Relaxed structures from a DFT study of interstitial Fe in SiC (P63mc)

They can include metastable forms and reference structures, such as a clean host or a free molecule. Learned potentials proposed many of the starting structures, and made any amorphous part.

A periodic cell (C200FeSi200, charge +2), relaxed in r2SCAN:
401
Lattice="15.3894 0 0 -7.6947 13.3276 0 0 0 20.1543" pbc="T T T"
C 9.233 5.24 1.849
C -2.999 10.708 1.849
C 6.076 10.708 1.849
C 6.165 0.009 1.883
C 9.233 0 1.884
C 12.301 0.009 1.883
C -1.54 2.666 1.888
C 1.538 2.666 1.889
C 4.617 2.666 1.888
C 7.691 2.653 1.883
C 10.775 2.653 1.883
C -3.081 5.334 1.891
C 0 5.331 1.889
C 3.077 5.331 1.889
C 6.158 5.334 1.891
C -1.543 7.998 1.891
C 1.538 7.998 1.888
C 4.62 7.998 1.891
C 7.715 8.009 1.921
C 10.751 8.009 1.921
C 9.233 10.639 1.921
C 0.012 10.666 1.883
C 3.065 10.666 1.883
C -7.694 13.324 1.891
C -4.618 13.324 1.891
Si 0.001 1.783 2.522
Si 3.076 1.783 2.522
Si 6.155 1.778 2.518
Si 9.233 1.771 2.518
Si 12.312 1.778 2.518
Si -1.533 4.441 2.522
Si 1.538 4.443 2.521
Si 4.61 4.441 2.522
Si 7.672 4.408 2.518
Si 10.794 4.408 2.518
Si 9.233 6.919 2.458
Si -3.065 7.101 2.544
Si 0.004 7.104 2.522
Si 3.073 7.104 2.522
Si 6.142 7.101 2.544
Si -1.498 9.772 2.518
Si 1.538 9.773 2.518
Si 4.575 9.772 2.518
Si -4.453 9.869 2.458
Si 7.53 9.869 2.458
Si 0.005 12.443 2.518
Si 3.072 12.443 2.518
Si -6.156 12.455 2.544
Si -3.059 12.476 2.518
Si 6.136 12.476 2.518
Fe 9.233 8.885 3.215
C -0.001 1.78 4.416
C 3.078 1.78 4.416
C 6.155 1.778 4.413
C 9.233 1.777 4.413
C 12.312 1.778 4.413
C -1.538 4.442 4.416
C 1.538 4.443 4.416
C 4.615 4.442 4.416
C 7.694 4.445 4.411
C 10.772 4.445 4.411
C -3.067 7.102 4.427
C 0.001 7.108 4.416
C 3.075 7.108 4.416
C 6.144 7.102 4.427
C 9.233 7.124 4.407
C -4.631 9.766 4.407
C -1.541 9.773 4.411
C 1.538 9.773 4.413
C 4.618 9.773 4.411
C 7.708 9.766 4.407
C -3.08 12.438 4.411
C 0 12.44 4.413
C 3.077 12.44 4.413
C 6.157 12.438 4.411
C -6.156 12.453 4.427
Si -0.007 0.013 5.049
Si 3.084 0.013 5.049
Si 6.161 0.003 5.043
Si 9.233 0 5.041
Si 12.305 0.003 5.043
Si -1.539 2.666 5.043
Si 1.538 2.669 5.044
Si 4.616 2.666 5.043
Si 7.695 2.659 5.043
Si 10.771 2.659 5.043
Si -3.071 5.319 5.049
Si 0.002 5.33 5.044
Si 3.075 5.33 5.044
Si 6.148 5.319 5.049
Si 9.233 5.312 5.04
Si -1.525 7.996 5.049
Si 1.538 7.997 5.043
Si 4.602 7.996 5.049
Si -3.061 10.672 5.04
Si 0.005 10.667 5.043
Si 3.072 10.667 5.043
Si 6.138 10.672 5.04
Si -4.573 7.972 5.086
Si 7.65 7.971 5.086
Si -6.156 10.714 5.086
C -0.002 0.002 6.931
C 3.079 0.002 6.931
C 6.155 0 6.927
C 9.233 0 6.927
C 12.312 0 6.927
C -1.539 2.666 6.929
C 1.538 2.666 6.929
C 4.616 2.666 6.929
C 7.694 2.666 6.927
C 10.772 2.666 6.927
C -3.078 5.33 6.931
C 0 5.331 6.929
C 3.077 5.331 6.929
C 6.155 5.33 6.931
C 9.233 5.338 6.919
C -4.616 7.996 6.944
C -1.538 7.998 6.931
C 1.538 7.997 6.929
C 4.615 7.998 6.931
C 7.693 7.996 6.944
C -6.156 10.664 6.944
C -3.084 10.659 6.919
C -0.001 10.662 6.927
C 3.078 10.662 6.927
C 6.161 10.659 6.919
Si 1.538 0.893 7.565
Si 4.618 0.892 7.565
Si 7.695 0.888 7.562
Si 10.771 0.888 7.562
Si 13.848 0.892 7.565
Si 0 3.555 7.563
Si 3.077 3.555 7.563
Si 6.154 3.551 7.565
Si 9.233 3.551 7.56
Si 12.312 3.551 7.565
Si -1.536 6.218 7.565
Si 1.538 6.22 7.563
Si 4.613 6.218 7.565
Si 7.691 6.212 7.57
Si 10.776 6.212 7.57
Si -3.07 8.886 7.57
Si 0.003 8.886 7.564
Si 3.074 8.886 7.564
Si 6.147 8.886 7.57
Si 9.233 8.886 7.575
Si -4.612 11.558 7.57
Si -1.536 11.553 7.56
Si 1.538 11.552 7.562
Si 4.613 11.553 7.56
Si 7.689 11.558 7.57
C 1.538 0.889 9.456
C 4.616 0.889 9.455
C 7.694 0.889 9.453
C 10.772 0.889 9.453
C 13.85 0.889 9.455
C 0 3.555 9.455
C 3.077 3.554 9.455
C 6.155 3.554 9.455
C 9.233 3.556 9.451
C 12.311 3.554 9.455
C -1.54 6.22 9.456
C 1.538 6.22 9.455
C 4.616 6.22 9.456
C 7.695 6.219 9.457
C 10.772 6.219 9.457
C -3.078 8.886 9.457
C 0 8.885 9.455
C 3.077 8.885 9.455
C 6.154 8.886 9.457
C 9.233 8.886 9.459
C -4.616 11.551 9.457
C -1.541 11.55 9.451
C 1.538 11.551 9.453
C 4.618 11.55 9.451
C 7.693 11.551 9.457
Si -0.001 0.003 10.082
Si 3.078 0.003 10.082
Si 6.155 0.001 10.079
Si 9.233 0 10.079
Si 12.311 0.001 10.079
Si -1.539 2.666 10.081
Si 1.538 2.667 10.081
Si 4.615 2.666 10.081
Si 7.694 2.666 10.079
Si 10.773 2.666 10.079
Si -3.077 5.33 10.082
Si 0 5.331 10.081
Si 3.076 5.331 10.081
Si 6.153 5.33 10.082
Si 9.233 5.33 10.083
Si -4.616 7.996 10.083
Si -1.537 7.996 10.082
Si 1.538 7.996 10.081
Si 4.614 7.996 10.082
Si 7.693 7.996 10.083
Si -6.156 10.664 10.083
Si -3.077 10.663 10.083
Si 0 10.662 10.079
Si 3.077 10.662 10.079
Si 6.154 10.663 10.083
C -0.001 0.001 11.968
C 3.077 0.001 11.968
C 6.155 0 11.965
C 9.233 0 11.965
C 12.311 0 11.965
C -1.539 2.666 11.967
C 1.538 2.666 11.968
C 4.616 2.666 11.967
C 7.695 2.666 11.965
C 10.772 2.666 11.965
C -3.078 5.331 11.968
C 0 5.331 11.968
C 3.077 5.331 11.968
C 6.155 5.331 11.968
C 9.233 5.331 11.968
C -4.617 7.997 11.968
C -1.539 7.997 11.968
C 1.538 7.996 11.967
C 4.616 7.997 11.968
C 7.694 7.997 11.968
C -6.156 10.663 11.968
C -3.078 10.663 11.968
C -0.001 10.663 11.965
C 3.078 10.663 11.965
C 6.155 10.663 11.968
Si 0 1.778 12.598
Si 3.077 1.778 12.598
Si 6.155 1.778 12.595
Si 9.233 1.777 12.595
Si 12.311 1.778 12.595
Si -1.539 4.443 12.598
Si 1.538 4.443 12.598
Si 4.616 4.443 12.598
Si 7.694 4.442 12.597
Si 10.772 4.443 12.597
Si -3.077 7.108 12.598
Si 0 7.108 12.598
Si 3.077 7.108 12.598
Si 6.154 7.108 12.598
Si 9.233 7.108 12.598
Si -4.617 9.774 12.598
Si -1.539 9.774 12.597
Si 1.538 9.774 12.595
Si 4.616 9.774 12.597
Si 7.694 9.774 12.598
Si -6.156 12.441 12.598
Si -3.078 12.44 12.597
Si 0 12.44 12.595
Si 3.077 12.44 12.595
Si 6.155 12.44 12.597
C 0 1.777 14.494
C 3.077 1.777 14.494
C 6.155 1.778 14.49
C 9.233 1.778 14.49
C 12.312 1.778 14.49
C -1.54 4.443 14.494
C 1.538 4.443 14.494
C 4.616 4.443 14.494
C 7.694 4.443 14.493
C 10.772 4.443 14.493
C -3.078 7.108 14.494
C -0.001 7.108 14.494
C 3.078 7.108 14.494
C 6.155 7.108 14.494
C 9.233 7.109 14.494
C -4.617 9.774 14.494
C -1.54 9.774 14.493
C 1.538 9.773 14.49
C 4.617 9.774 14.493
C 7.694 9.774 14.494
C -6.156 12.44 14.494
C -3.079 12.439 14.493
C -0.001 12.439 14.49
C 3.077 12.439 14.49
C 6.156 12.439 14.493
Si -0.001 0.001 15.113
Si 3.078 0.001 15.113
Si 6.156 0.002 15.11
Si 9.233 0 15.11
Si 12.311 0.002 15.109
Si -1.54 2.666 15.113
Si 1.538 2.666 15.114
Si 4.616 2.666 15.113
Si 7.693 2.665 15.11
Si 10.773 2.665 15.11
Si -3.078 5.331 15.113
Si 0 5.331 15.114
Si 3.077 5.331 15.114
Si 6.155 5.331 15.113
Si 9.233 5.331 15.112
Si -4.617 7.997 15.111
Si -1.539 7.997 15.113
Si 1.538 7.997 15.113
Si 4.616 7.997 15.113
Si 7.694 7.997 15.111
Si -6.156 10.663 15.111
Si -3.078 10.663 15.112
Si 0.001 10.662 15.109
Si 3.076 10.662 15.109
Si 6.155 10.663 15.112
C 0 0 17.007
C 3.077 0 17.007
C 6.155 0.002 17
C 9.233 0 17
C 12.311 0.002 17
C -1.539 2.666 17.005
C 1.538 2.666 17.006
C 4.616 2.666 17.005
C 7.692 2.665 17
C 10.774 2.665 17
C -3.079 5.332 17.007
C -0.001 5.331 17.006
C 3.077 5.331 17.006
C 6.155 5.332 17.007
C 9.233 5.331 17.008
C -4.617 7.997 17.006
C -1.54 7.997 17.007
C 1.538 7.997 17.005
C 4.617 7.997 17.007
C 7.694 7.997 17.006
C -6.156 10.662 17.006
C -3.078 10.663 17.008
C 0.001 10.661 17
C 3.076 10.661 17
C 6.155 10.663 17.008
Si 1.538 0.891 17.632
Si 4.617 0.889 17.63
Si 7.695 0.889 17.626
Si 10.771 0.889 17.626
Si 13.849 0.89 17.63
Si 9.233 3.547 17.62
Si 0 3.555 17.633
Si 3.077 3.555 17.633
Si 6.155 3.554 17.631
Si 12.311 3.554 17.63
Si -1.538 6.219 17.632
Si 1.538 6.22 17.633
Si 4.615 6.219 17.632
Si 7.692 6.22 17.629
Si 10.774 6.22 17.629
Si -3.077 8.884 17.629
Si 0 8.886 17.63
Si 3.077 8.886 17.63
Si 6.154 8.884 17.629
Si 9.233 8.885 17.621
Si -4.618 11.553 17.629
Si -1.533 11.555 17.62
Si 1.538 11.552 17.626
Si 4.61 11.555 17.62
Si 7.695 11.553 17.629
C 1.538 0.889 19.532
C 4.616 0.888 19.531
C 7.695 0.888 19.525
C 10.771 0.888 19.525
C 13.85 0.888 19.531
C 9.233 3.541 19.516
C -0.001 3.554 19.531
C 3.077 3.554 19.531
C 6.156 3.555 19.531
C 12.31 3.555 19.531
C -1.54 6.22 19.532
C 1.538 6.22 19.531
C 4.616 6.22 19.532
C 7.695 6.222 19.538
C 10.771 6.222 19.538
C -3.081 8.885 19.538
C -0.001 8.886 19.531
C 3.078 8.886 19.531
C 6.158 8.885 19.538
C 9.233 8.885 19.528
C -4.619 11.549 19.538
C 7.696 11.549 19.538
C -1.528 11.558 19.516
C 1.538 11.552 19.525
C 4.605 11.558 19.516
Si 6.159 0.005 20.144
Si 9.233 0 20.146
Si 12.307 0.005 20.144
Si 7.692 2.66 20.144
Si 10.774 2.66 20.144
Si 9.233 5.307 20.111
Si 7.703 8.002 20.139
Si 10.764 8.002 20.139
Si -3.058 10.675 20.111
Si 0.005 10.663 20.144
Si 3.072 10.663 20.144
Si 6.134 10.675 20.111
Si 9.233 10.653 20.139
Si 0.001 0.005 20.15
Si 3.076 0.005 20.15
Si -1.538 2.667 20.15
Si 1.538 2.668 20.151
Si 4.615 2.667 20.15
Si -3.074 5.33 20.15
Si 0.001 5.33 20.151
Si 3.076 5.33 20.151
Si 6.151 5.33 20.15
Si -1.536 7.994 20.15
Si 1.538 7.995 20.15
Si 4.613 7.994 20.15

A periodic cell (C200FeSi200, charge +1, net moment 3 μB), relaxed in r2SCAN:
401
Lattice="15.3894 0 0 -7.6947 13.3276 0 0 0 20.1543" pbc="T T T"
Si 1.538 2.667 -0.002
Si 0 5.331 -0.002
Si 3.076 5.331 -0.002
C 3.081 0.004 1.889
C 6.163 0.007 1.885
C 9.233 0 1.885
C 12.303 0.007 1.884
C 15.385 0.004 1.889
C -1.54 2.666 1.888
C 1.538 2.666 1.889
C 4.617 2.666 1.888
C 7.692 2.656 1.884
C 10.774 2.656 1.884
C 0 5.331 1.889
C 3.077 5.331 1.889
C 6.154 5.327 1.889
C 9.233 5.261 1.856
C 12.312 5.327 1.889
C -4.601 7.987 1.879
C -1.535 7.998 1.889
C 1.538 7.998 1.888
C 4.611 7.998 1.889
C 7.677 7.987 1.879
C -6.156 10.682 1.879
C -3.017 10.698 1.856
C 0.009 10.666 1.884
C 3.068 10.666 1.884
C 6.094 10.698 1.856
Si 9.233 6.976 2.438
Si -4.503 9.84 2.438
Si 7.58 9.84 2.438
Si -0.001 1.783 2.52
Si 3.078 1.783 2.52
Si 6.155 1.777 2.519
Si 9.233 1.773 2.519
Si 12.311 1.777 2.519
Si -1.535 4.44 2.52
Si 1.538 4.443 2.52
Si 4.612 4.44 2.52
Si 7.679 4.418 2.52
Si 10.788 4.418 2.52
Si -3.064 7.1 2.521
Si 0.004 7.106 2.52
Si 3.073 7.106 2.52
Si 6.141 7.1 2.521
Si -1.51 9.773 2.52
Si 1.538 9.774 2.519
Si 4.587 9.773 2.52
Si 0.004 12.442 2.519
Si 3.073 12.442 2.519
Si -6.156 12.456 2.521
Si -3.064 12.466 2.52
Si 6.141 12.466 2.52
Fe 9.233 8.885 3.462
C -0.001 1.781 4.415
C 3.078 1.781 4.415
C 6.155 1.777 4.415
C 9.233 1.776 4.415
C 12.311 1.777 4.415
C -1.537 4.44 4.416
C 1.538 4.443 4.416
C 4.614 4.44 4.416
C 7.693 4.436 4.414
C 10.774 4.436 4.414
C -3.062 7.099 4.416
C 0.003 7.108 4.415
C 3.074 7.108 4.415
C 6.139 7.099 4.416
C -1.532 9.776 4.414
C 1.538 9.774 4.415
C 4.609 9.776 4.414
C -3.073 12.445 4.414
C 0.001 12.44 4.415
C 3.076 12.44 4.415
C 6.15 12.444 4.414
C -6.156 12.459 4.416
C 9.233 7.066 4.455
C -4.581 9.795 4.455
C 7.658 9.795 4.455
Si 3.085 0.011 5.043
Si 6.161 0.004 5.042
Si 9.233 0 5.041
Si 12.305 0.004 5.042
Si 15.381 0.011 5.043
Si -1.54 2.666 5.041
Si 1.538 2.668 5.041
Si 4.617 2.666 5.041
Si 7.694 2.659 5.042
Si 10.772 2.659 5.042
Si 0.001 5.331 5.041
Si 3.076 5.33 5.041
Si 6.15 5.319 5.043
Si 12.316 5.319 5.043
Si -1.526 7.999 5.043
Si 1.538 7.997 5.041
Si 4.603 7.999 5.043
Si 0.006 10.666 5.042
Si 3.071 10.666 5.042
Si 9.233 5.304 5.053
Si -4.561 7.964 5.092
Si 7.638 7.964 5.092
Si -6.156 10.728 5.092
Si -3.055 10.676 5.053
Si 6.131 10.676 5.053
C -0.002 0.002 6.93
C 3.079 0.002 6.93
C 6.157 0.001 6.93
C 9.233 0 6.929
C 12.31 0.001 6.93
C -1.54 2.666 6.929
C 1.538 2.666 6.929
C 4.616 2.666 6.929
C 7.694 2.664 6.93
C 10.772 2.664 6.93
C -3.078 5.329 6.93
C 0 5.331 6.928
C 3.077 5.331 6.928
C 6.155 5.329 6.93
C 9.233 5.325 6.936
C -1.538 7.998 6.93
C 1.538 7.997 6.929
C 4.614 7.998 6.93
C -3.073 10.666 6.936
C 0.001 10.663 6.93
C 3.076 10.663 6.93
C 6.15 10.666 6.936
C -4.612 7.994 6.953
C 7.689 7.994 6.953
C -6.156 10.669 6.953
Si 1.538 0.891 7.562
Si 4.618 0.891 7.562
Si 7.695 0.888 7.562
Si 10.771 0.888 7.562
Si 13.848 0.891 7.562
Si 9.233 3.548 7.566
Si 0 3.555 7.561
Si 3.077 3.555 7.561
Si 6.155 3.552 7.563
Si 12.312 3.552 7.562
Si -1.538 6.219 7.562
Si 1.538 6.22 7.561
Si 4.615 6.219 7.562
Si 7.692 6.209 7.573
Si 10.774 6.209 7.573
Si -3.068 8.89 7.573
Si 0.002 8.887 7.562
Si 3.075 8.887 7.562
Si 6.145 8.889 7.573
Si 9.233 8.886 7.572
Si -4.609 11.558 7.573
Si -1.533 11.555 7.566
Si 1.538 11.552 7.562
Si 4.61 11.555 7.566
Si 7.686 11.558 7.573
C 1.538 0.889 9.455
C 4.617 0.889 9.456
C 7.694 0.889 9.456
C 10.772 0.889 9.456
C 13.849 0.889 9.456
C -0.001 3.554 9.455
C 3.077 3.554 9.455
C 6.155 3.554 9.456
C 9.233 3.553 9.458
C 12.311 3.554 9.456
C -1.54 6.22 9.455
C 1.538 6.22 9.455
C 4.616 6.22 9.455
C 7.694 6.218 9.461
C 10.772 6.218 9.461
C -3.076 8.887 9.461
C 0 8.886 9.456
C 3.077 8.886 9.456
C 6.153 8.887 9.461
C 9.233 8.886 9.46
C -4.615 11.552 9.461
C -1.538 11.552 9.458
C 1.538 11.551 9.456
C 4.615 11.552 9.458
C 7.692 11.552 9.461
Si -0.001 0.003 10.082
Si 3.078 0.003 10.082
Si 6.156 0.001 10.08
Si 9.233 0 10.079
Si 12.31 0.001 10.08
Si -1.539 2.666 10.079
Si 1.538 2.667 10.079
Si 4.616 2.666 10.079
Si 7.694 2.665 10.08
Si 10.773 2.665 10.08
Si -3.077 5.33 10.082
Si 0 5.331 10.079
Si 3.077 5.331 10.079
Si 6.153 5.33 10.082
Si 9.233 5.328 10.084
Si -4.616 7.996 10.083
Si -1.537 7.996 10.082
Si 1.538 7.996 10.079
Si 4.614 7.996 10.082
Si 7.693 7.996 10.083
Si -6.156 10.664 10.083
Si -3.076 10.664 10.084
Si 0.001 10.663 10.08
Si 3.076 10.663 10.08
Si 6.152 10.664 10.084
C 0 0.001 11.968
C 3.077 0.001 11.968
C 6.155 0.001 11.967
C 9.233 0 11.967
C 12.311 0.001 11.967
C -1.539 2.666 11.967
C 1.538 2.666 11.967
C 4.616 2.666 11.967
C 7.694 2.666 11.967
C 10.772 2.666 11.967
C -3.078 5.331 11.968
C 0 5.331 11.967
C 3.077 5.331 11.967
C 6.154 5.331 11.968
C 9.233 5.331 11.97
C -4.617 7.997 11.969
C -1.539 7.997 11.968
C 1.538 7.996 11.967
C 4.616 7.996 11.968
C 7.694 7.997 11.969
C -6.156 10.663 11.969
C -3.078 10.663 11.97
C 0 10.662 11.967
C 3.077 10.662 11.967
C 6.155 10.663 11.97
Si 0 1.778 12.598
Si 3.077 1.778 12.598
Si 6.155 1.778 12.597
Si 9.233 1.777 12.597
Si 12.312 1.778 12.597
Si -1.538 4.443 12.598
Si 1.538 4.443 12.597
Si 4.615 4.443 12.598
Si 7.693 4.442 12.598
Si 10.773 4.442 12.598
Si -3.077 7.108 12.598
Si 0 7.108 12.598
Si 3.077 7.108 12.598
Si 6.154 7.108 12.598
Si 9.233 7.108 12.598
Si -4.617 9.774 12.598
Si -1.539 9.774 12.598
Si 1.538 9.773 12.597
Si 4.615 9.774 12.598
Si 7.694 9.774 12.598
Si -6.156 12.441 12.598
Si -3.078 12.441 12.598
Si 0 12.44 12.596
Si 3.077 12.44 12.596
Si 6.155 12.441 12.598
C 0 1.778 14.493
C 3.077 1.778 14.493
C 6.154 1.778 14.491
C 9.233 1.778 14.491
C 12.312 1.778 14.491
C -1.539 4.443 14.493
C 1.538 4.443 14.493
C 4.616 4.443 14.493
C 7.694 4.443 14.492
C 10.773 4.443 14.492
C -3.078 7.108 14.493
C 0 7.108 14.493
C 3.077 7.108 14.493
C 6.155 7.108 14.493
C 9.233 7.108 14.493
C -4.617 9.774 14.493
C -1.539 9.774 14.492
C 1.538 9.773 14.491
C 4.616 9.774 14.492
C 7.694 9.774 14.493
C -6.156 12.44 14.493
C -3.079 12.44 14.492
C -0.001 12.439 14.491
C 3.077 12.439 14.491
C 6.155 12.44 14.492
Si -0.001 0.002 15.113
Si 3.077 0.002 15.113
Si 6.155 0.001 15.111
Si 9.233 0 15.112
Si 12.311 0.001 15.111
Si -1.539 2.666 15.114
Si 1.538 2.666 15.115
Si 4.616 2.666 15.114
Si 7.693 2.665 15.111
Si 10.773 2.665 15.111
Si -3.077 5.331 15.113
Si 0 5.331 15.115
Si 3.077 5.331 15.115
Si 6.154 5.331 15.113
Si 9.233 5.331 15.112
Si -4.617 7.997 15.112
Si -1.538 7.996 15.113
Si 1.538 7.997 15.114
Si 4.615 7.996 15.113
Si 7.694 7.997 15.112
Si -6.156 10.663 15.112
Si -3.078 10.663 15.112
Si 0 10.662 15.111
Si 3.076 10.662 15.111
Si 6.154 10.663 15.112
C -0.001 0.002 17.003
C 3.077 0.002 17.003
C 6.155 0.002 17
C 9.233 0 17.001
C 12.311 0.002 17
C -1.539 2.666 17.004
C 1.538 2.666 17.005
C 4.616 2.666 17.004
C 7.693 2.665 17
C 10.774 2.665 17
C -3.077 5.331 17.003
C 0 5.331 17.005
C 3.077 5.331 17.005
C 6.154 5.331 17.003
C 9.233 5.33 17.003
C -4.617 7.997 17.004
C -1.538 7.996 17.003
C 1.538 7.997 17.004
C 4.615 7.996 17.003
C 7.694 7.997 17.004
C -6.156 10.663 17.004
C -3.077 10.663 17.002
C 0.001 10.662 17
C 3.076 10.662 17
C 6.154 10.663 17.002
Si 1.538 0.89 17.633
Si 4.617 0.89 17.631
Si 7.695 0.889 17.629
Si 10.772 0.889 17.629
Si 13.849 0.89 17.631
Si 9.233 3.549 17.623
Si 0 3.555 17.634
Si 3.077 3.555 17.634
Si 6.155 3.554 17.631
Si 12.311 3.554 17.631
Si -1.539 6.219 17.633
Si 1.538 6.22 17.634
Si 4.615 6.219 17.633
Si 7.693 6.218 17.627
Si 10.774 6.218 17.627
Si -3.076 8.885 17.627
Si 0 8.886 17.631
Si 3.076 8.886 17.631
Si 6.153 8.885 17.627
Si 9.233 8.885 17.627
Si -4.616 11.553 17.627
Si -1.534 11.554 17.623
Si 1.538 11.552 17.629
Si 4.611 11.554 17.623
Si 7.693 11.553 17.627
C 1.538 0.889 19.531
C 4.617 0.889 19.529
C 7.695 0.888 19.526
C 10.771 0.888 19.526
C 13.849 0.889 19.529
C 9.233 3.542 19.517
C -0.001 3.554 19.531
C 3.077 3.554 19.531
C 6.155 3.553 19.529
C 12.311 3.553 19.529
C -1.54 6.22 19.531
C 1.538 6.22 19.531
C 4.616 6.22 19.531
C 7.694 6.216 19.526
C 10.772 6.216 19.526
C -3.075 8.888 19.526
C 0 8.886 19.529
C 3.077 8.886 19.529
C 6.152 8.888 19.526
C 9.233 8.885 19.528
C -4.614 11.553 19.526
C -1.529 11.557 19.517
C 1.538 11.552 19.526
C 4.606 11.557 19.517
C 7.691 11.553 19.526
Si 6.158 0.004 20.147
Si 9.233 0 20.149
Si 12.308 0.004 20.147
Si 7.693 2.661 20.147
Si 10.774 2.661 20.147
Si 9.233 5.312 20.119
Si -4.614 7.995 20.134
Si 7.691 7.995 20.134
Si -6.156 10.666 20.134
Si -3.061 10.672 20.119
Si 0.004 10.663 20.147
Si 3.073 10.663 20.147
Si 6.138 10.672 20.119
Si -0.002 0.004 20.15
Si 3.079 0.004 20.15
Si -1.539 2.666 20.152
Si 4.616 2.666 20.152
Si -3.076 5.328 20.15
Si 6.153 5.328 20.15
Si -1.536 7.996 20.15
Si 1.538 7.996 20.151
Si 4.612 7.996 20.15
